Relaxed surfaces of KC3ON4H (P21/c)

Miller indices refer to the conventional cell with roughly a = 3.6 Å, b = 15.6 Å, c = 8.5 Å, beta = 102.4°. A slab's termination, or an adsorbate's site, needn't be the most stable one. Unless it was free, the lattice is the bulk crystal's, which may come from another functional.

A (10-2) slab (48 C, 16 H, 16 K, 64 N and 16 O atoms), relaxed in r2SCAN:
160
Lattice="9.9017 0 0 0 15.654 0 0 0 27.4275" pbc="T T F"
N 8.266 9.805 7.843
N 3.315 13.676 7.843
O 9.05 1.154 7.973
O 4.099 6.673 7.973
C 8.14 10.949 8.053
C 3.189 12.532 8.053
C 8.106 1.838 8.299
C 3.155 5.989 8.299
N 3.025 11.242 8.258
N 7.976 12.238 8.258
N 6.705 1.479 8.41
N 1.754 6.348 8.41
K 5.291 9.194 8.622
K 0.34 14.287 8.622
H 2.016 9.003 8.667
H 6.967 14.478 8.667
N 7.928 3.139 8.788
N 2.977 4.688 8.788
H 6.384 0.682 8.967
H 1.433 7.145 8.967
K 3.301 1.886 9.093
C 6.666 2.719 9.101
C 1.716 5.108 9.101
K 8.252 5.941 9.093
C 2.064 10.99 9.157
C 7.015 12.491 9.157
N 1.692 9.686 9.336
N 6.642 13.795 9.336
N 5.657 3 9.859
N 0.706 4.827 9.859
N 6.422 11.545 9.862
N 1.472 11.936 9.862
C 0.663 9.333 10.216
C 5.613 14.148 10.216
N 0.892 2.505 10.321
N 5.842 5.322 10.321
O 0.339 8.131 10.295
O 5.29 15.35 10.295
C 0.376 3.716 10.56
C 5.327 4.111 10.56
C 0.488 11.567 10.731
C 5.439 11.914 10.731
O 0.66 0.276 10.796
O 5.611 7.551 10.796
N 0.085 10.301 10.943
N 5.036 13.18 10.943
C 0.315 1.468 10.96
C 5.266 6.359 10.96
N 4.909 10.826 11.315
N 9.86 12.655 11.315
N 4.374 3.808 11.476
N 9.325 4.019 11.476
K 7.408 9.393 11.734
K 2.457 14.088 11.734
N 9.183 1.738 11.836
N 4.232 6.089 11.836
H 4.006 8.795 11.962
H 8.957 14.686 11.962
C 8.768 3.018 12.132
C 3.818 4.809 12.132
C 3.972 10.805 12.257
C 8.923 12.676 12.257
H 8.72 0.998 12.354
H 3.769 6.829 12.354
K 5.334 1.503 12.502
K 0.383 6.324 12.502
N 3.548 9.517 12.507
N 8.499 13.964 12.507
N 8.393 11.682 12.946
N 3.442 11.799 12.946
N 7.802 3.047 13.047
N 2.851 4.78 13.047
N 2.81 2.42 13.37
N 7.761 5.407 13.37
C 2.539 9.228 13.397
C 7.49 14.253 13.397
O 2.195 8.032 13.544
O 7.146 15.449 13.544
C 2.346 3.661 13.609
C 7.297 4.166 13.609
C 2.433 11.488 13.818
C 7.383 11.993 13.818
O 2.584 0.205 13.884
O 7.535 7.622 13.884
C 2.24 1.401 14.03
C 7.191 6.426 14.03
N 1.969 10.247 14.057
N 6.919 13.234 14.057
N 6.879 10.874 14.381
N 1.928 12.607 14.381
N 6.288 3.855 14.481
N 1.337 3.972 14.481
N 1.231 1.69 14.92
N 6.182 6.137 14.92
K 9.346 9.33 14.925
K 4.396 14.151 14.925
H 5.961 8.825 15.073
H 1.01 14.656 15.073
C 0.807 2.978 15.17
C 5.758 4.849 15.17
C 5.912 10.845 15.296
C 0.961 12.636 15.296
H 0.773 0.968 15.466
H 5.723 6.859 15.466
N 5.498 9.565 15.592
N 0.547 13.916 15.592
K 7.273 1.566 15.694
K 2.322 6.261 15.694
N 0.405 11.635 15.951
N 5.356 11.846 15.951
N 9.771 2.999 16.113
N 4.82 4.828 16.113
N 4.693 2.474 16.485
N 9.644 5.353 16.485
C 4.463 9.295 16.468
C 9.414 14.186 16.468
O 4.119 8.103 16.632
O 9.07 15.378 16.632
C 4.291 3.74 16.697
C 9.242 4.087 16.697
C 4.403 11.543 16.868
C 9.354 11.938 16.868
O 4.44 0.304 17.133
O 9.39 7.523 17.133
N 3.887 10.332 17.107
N 8.838 13.149 17.107
C 4.116 1.506 17.212
C 9.067 6.321 17.212
N 8.258 3.718 17.565
N 3.307 4.109 17.565
N 9.024 10.827 17.569
N 4.073 12.654 17.569
N 3.087 1.859 18.091
N 8.038 5.968 18.091
C 2.715 3.163 18.271
C 7.666 4.664 18.271
K 1.478 9.713 18.334
C 8.014 10.546 18.327
C 3.063 12.935 18.327
K 6.429 13.768 18.334
H 8.296 8.509 18.46
H 3.345 14.972 18.46
N 6.753 10.966 18.639
N 1.802 12.515 18.639
H 2.763 1.176 18.761
K 9.39 1.367 18.805
K 4.439 6.46 18.805
H 7.714 6.651 18.761
N 7.975 9.306 19.017
N 3.025 14.175 19.017
C 6.575 9.665 19.129
C 1.624 13.816 19.129
N 1.754 3.416 19.17
N 6.705 4.411 19.17
C 6.541 3.122 19.375
C 1.59 4.705 19.375
O 5.631 8.981 19.455
O 0.68 14.5 19.455
N 6.415 1.978 19.585
N 1.464 5.849 19.585

A (010) slab (12 C, 4 H, 4 K, 16 N and 4 O atoms), relaxed in r2SCAN:
40
Lattice="3.6182 0 0 -1.911 8.3477 0 0 0 30.8045" pbc="T T F"
O 0.404 5.967 8.117
H 1.167 3.676 8.736
C 0.96 5.677 9.175
K 1.343 0.156 9.357
N 1.335 4.368 9.448
N 1.217 6.596 10.14
C 1.925 3.976 10.629
N 2.251 2.679 10.656
C 1.743 6.177 11.294
N 3.073 0.729 11.424
N 2.124 4.894 11.569
C 2.721 2.018 11.739
N 1.926 6.993 12.36
C 1.565 8.279 12.404
N 2.792 2.545 12.977
N -0.049 0.451 13.677
K 0.157 5.11 13.806
C -0.379 1.758 13.972
H -1.669 8.147 14.398
O -0.257 2.153 15.155
O 1.964 6.195 15.65
H 3.376 0.201 16.406
C 2.087 6.59 16.832
K 1.551 3.237 16.998
N 1.756 7.896 17.128
N -1.084 5.803 17.827
C 0.142 0.069 18.4
N -0.219 1.354 18.444
C -1.014 6.33 19.066
N -0.417 3.454 19.236
N -1.366 7.618 19.381
C -0.036 2.171 19.51
N -0.544 5.668 20.149
C -0.217 4.371 20.175
N 0.49 1.752 20.665
N 0.372 3.979 21.357
K 0.365 8.191 21.447
C 0.748 2.671 21.63
H 0.54 4.672 22.068
O 1.303 2.381 22.688

A (100) slab (36 C, 12 H, 12 K, 48 N and 12 O atoms), relaxed in r2SCAN with the first 76 atoms held:
120
Lattice="8.5636 0 0 0 15.654 0 0 0 26.9186" pbc="T T F"
N 8.553 3.856 11.307
N 4.271 3.971 11.307
C 3.391 2.997 11.442
N 2.063 3.062 11.405
C 5.594 3.646 11.436
C 1.312 4.181 11.436
N 6.345 4.765 11.405
C 7.672 4.83 11.442
O 5.719 8.032 11.484
O 1.437 15.449 11.484
N 3.841 1.708 11.631
N 6.074 2.402 11.624
N 1.792 5.425 11.624
N 8.123 6.119 11.631
H 3.119 0.989 11.693
C 5.181 1.402 11.724
C 0.899 6.425 11.724
H 7.4 6.838 11.693
H 8.112 8.816 11.698
C 6.049 9.229 11.668
C 1.768 14.252 11.668
H 3.83 14.665 11.698
N 7.39 9.535 11.76
N 5.156 10.229 11.768
N 0.875 13.252 11.768
N 3.108 13.946 11.76
O 5.512 0.205 11.908
O 1.23 7.622 11.908
C 7.84 10.824 11.949
C 3.558 12.657 11.949
N 0.604 10.889 11.987
C 5.637 11.473 11.956
C 1.355 12.008 11.956
N 4.886 12.592 11.987
N 2.678 11.683 12.085
N 6.96 11.798 12.085
K 8.441 1.605 12.96
K 4.159 6.222 12.96
K 1.982 9.432 13.958
K 6.264 14.049 13.958
N 7.746 3.856 14.834
N 3.464 3.971 14.834
N 1.256 3.062 14.932
N 5.538 4.765 14.932
C 2.583 2.997 14.969
C 4.786 3.646 14.963
C 0.504 4.181 14.963
C 6.865 4.83 14.969
O 4.911 8.032 15.011
O 0.629 15.449 15.011
H 2.311 0.989 15.22
N 3.033 1.708 15.158
N 5.267 2.402 15.151
N 0.985 5.425 15.151
N 7.315 6.119 15.158
H 6.593 6.838 15.22
H 7.305 8.816 15.225
C 5.242 9.229 15.195
C 0.96 14.252 15.195
H 3.023 14.665 15.225
C 4.374 1.402 15.251
C 0.092 6.425 15.251
N 6.582 9.535 15.287
N 4.349 10.229 15.295
N 0.067 13.252 15.295
N 2.301 13.946 15.287
O 4.705 0.205 15.435
O 0.423 7.622 15.435
C 7.033 10.824 15.476
N 8.36 10.889 15.514
C 4.83 11.473 15.483
C 0.548 12.008 15.483
N 4.078 12.592 15.514
C 2.751 12.657 15.476
N 1.87 11.683 15.612
N 6.152 11.798 15.612
N 1.143 3.847 7.957
N 5.425 3.98 7.957
N 3.235 2.988 8.054
C 4.57 2.976 8.082
C 6.758 3.715 8.082
C 2.476 4.112 8.082
N 7.517 4.839 8.054
C 0.288 4.851 8.082
H 4.442 0.932 8.333
N 5.088 1.702 8.264
N 7.275 2.495 8.302
N 2.993 5.332 8.302
N 0.806 6.125 8.264
H 0.16 6.895 8.333
C 6.436 1.461 8.424
C 2.155 6.366 8.424
O 6.822 0.3 8.693
O 2.54 7.527 8.693
K 0.986 1.523 9.224
K 5.267 6.304 9.224
K 2.758 9.301 10.523
K 7.04 14.18 10.523
K 7.665 1.474 16.396
K 3.383 6.353 16.396
K 0.874 9.35 17.695
K 5.156 14.131 17.695
O 3.601 8.127 18.226
O 7.883 15.354 18.226
C 3.987 9.288 18.495
C 8.269 14.193 18.495
H 5.982 8.759 18.586
N 3.148 10.322 18.616
N 7.43 13.159 18.616
H 1.7 14.722 18.586
N 5.335 9.529 18.654
N 1.054 13.952 18.654
C 5.854 10.803 18.837
C 3.665 11.542 18.836
C 7.947 11.939 18.836
C 1.572 12.678 18.837
N 7.188 10.815 18.864
N 2.906 12.666 18.864
N 0.716 11.674 18.962
N 4.998 11.807 18.962

A (032) slab (48 C, 16 H, 16 K, 64 N and 16 O atoms), relaxed in r2SCAN with the first 60 atoms held:
160
Lattice="3.6182 0 0 -2.1149 40.0917 0 0 0 28.2584" pbc="T T F"
C 2.892 10.214 11.79
C -0.806 37.536 11.95
N 0.651 2.664 12.033
C 0.354 3.975 12.071
N 2.518 13.712 12.204
K 1.831 28.005 12.239
N 1.676 22.059 12.278
K 0.628 18.099 12.385
O -0.912 36.374 12.413
C -0.931 39.911 12.365
C 2.434 12.405 12.634
O 2.415 15.942 12.586
K 0.876 34.217 12.614
N -0.173 30.257 12.721
K -0.328 24.311 12.76
N -1.015 38.604 12.795
C -0.354 8.25 12.928
N 2.968 9.561 12.966
C 2.309 14.78 13.049
C 0.726 2.01 13.209
N 0.924 0.684 13.341
N 0.145 4.564 13.299
H -0.077 5.557 13.389
C 1.478 21.639 13.543
C -0.432 31.019 13.779
N -0.761 32.297 13.817
H -1.236 38.474 13.783
N 2.106 12.162 13.889
N 1.402 20.348 13.922
O -0.248 7.542 13.96
N 2.012 14.529 14.337
O 0.044 27.335 14.299
N 0.557 2.581 14.441
N 1.309 22.716 14.37
C 0.229 3.858 14.479
H -1.082 36.495 14.476
C 1.936 13.238 14.716
H -0.127 29.321 14.87
N -1.128 34.193 14.917
N -0.349 30.313 14.96
C -0.93 32.867 15.049
C 1.105 20.097 15.209
N 0.447 25.317 15.293
C 0.15 26.628 15.33
N -0.031 4.621 15.537
K 0.124 10.566 15.498
N -1.304 36.365 15.464
K 2.539 0.66 15.644
C 0.98 22.472 15.625
O 0.999 18.936 15.673
O -1.407 38.595 15.845
K -0.831 16.778 15.874
C -1.388 35.058 15.893
K 1.583 6.872 16.02
N 1.738 12.818 15.98
N 0.896 21.165 16.054
C -0.558 30.903 16.187
N -0.854 32.214 16.225
C -1.513 37.433 16.309
C 0.522 24.663 16.469
N 0.896 9.265 7.519
N 0.242 37.411 7.536
O 1.952 22.042 7.78
H 1.676 22.963 8.032
H 0.999 31.991 8.163
C 0.036 38.332 8.224
N 2.464 16.417 8.329
C 0.591 8.59 8.417
N 1.719 29.685 8.569
O 2.663 14.059 8.848
N 2.44 20.05 8.767
C 2.059 21.307 8.852
K -1.669 35.642 8.945
C -0.735 15.266 8.962
C -1.454 28.517 8.991
N -0.182 39.375 8.992
K 0.899 11.981 9.114
N 0.715 31.677 9.079
N 1.1 24.357 9.243
N 0.331 7.768 9.426
C -0.613 17.052 9.397
N -0.957 27.528 9.351
C 1.046 30.385 9.444
K 2.105 5.783 9.464
O 0.072 33.779 9.64
K 3.318 1.539 9.774
C 2.519 19.412 9.947
N 0.039 15.908 9.996
N 1.765 21.906 10.027
H 1.47 22.915 9.965
C 0.177 32.563 9.972
N -0.669 18.151 10.087
C 1.243 25.03 10.205
C -0.448 39.061 10.282
C -0.098 8.403 10.541
N -0.445 9.658 10.565
N 0.703 29.967 10.675
N -0.515 37.776 10.664
O 0.262 4.67 11.012
H -0.296 15.759 10.953
N 1.487 0.054 11.089
H 2.689 13.874 11.217
N 2.287 19.982 11.186
C 1.908 21.252 11.218
N -0.206 32.116 11.179
O 1.373 25.63 11.261
C 0.089 30.827 11.482
N 2.657 11.527 11.642
H 0.188 6.686 11.655
N -0.152 7.641 11.684
N 0.757 23.35 16.616
N -0.052 27.236 16.574
H -0.392 28.192 16.603
C 3.326 4.051 16.776
O 2.044 9.246 16.996
C 1.502 13.625 17.04
H 0.725 21.004 17.041
N 0.003 2.761 17.08
N 1.131 14.897 17.073
O -0.466 30.208 17.246
N -1.691 34.823 17.17
H 0.096 19.12 17.306
N 2.711 4.91 17.584
N -1.804 37.193 17.594
N 0.241 25.219 17.694
C -0.106 26.474 17.717
C -1.871 35.909 17.976
C 2.167 9.846 18.053
N 1.633 12.966 18.23
N 0.467 16.727 18.171
C 3.238 2.314 18.287
H 1.928 11.957 18.294
C 0.892 15.465 18.311
N -0.241 18.97 18.262
K 0.097 33.338 18.484
O 3.343 1.099 18.619
C 2.369 4.493 18.814
N -0.536 27.109 18.833
K 1.309 29.094 18.795
N 0.754 7.35 18.906
C 0.41 17.826 18.86
N 2.302 10.519 19.016
K -1.103 22.896 19.144
N 2.7 3.201 19.18
C 1.251 6.361 19.266
C 0.532 19.612 19.297
N 1.481 35.594 19.266
K -0.65 39.327 19.314
C 1.338 13.567 19.406
O 0.751 20.819 19.412
N 0.962 14.825 19.49
N 1.695 5.193 19.689
C -0.795 26.287 19.842
N 0.951 18.461 19.929
C 1.263 36.637 20.034
H 2.416 2.887 20.095
H 1.715 11.91 20.226
O 1.439 12.831 20.477
N -1.1 25.612 20.74
N 1.059 37.558 20.722
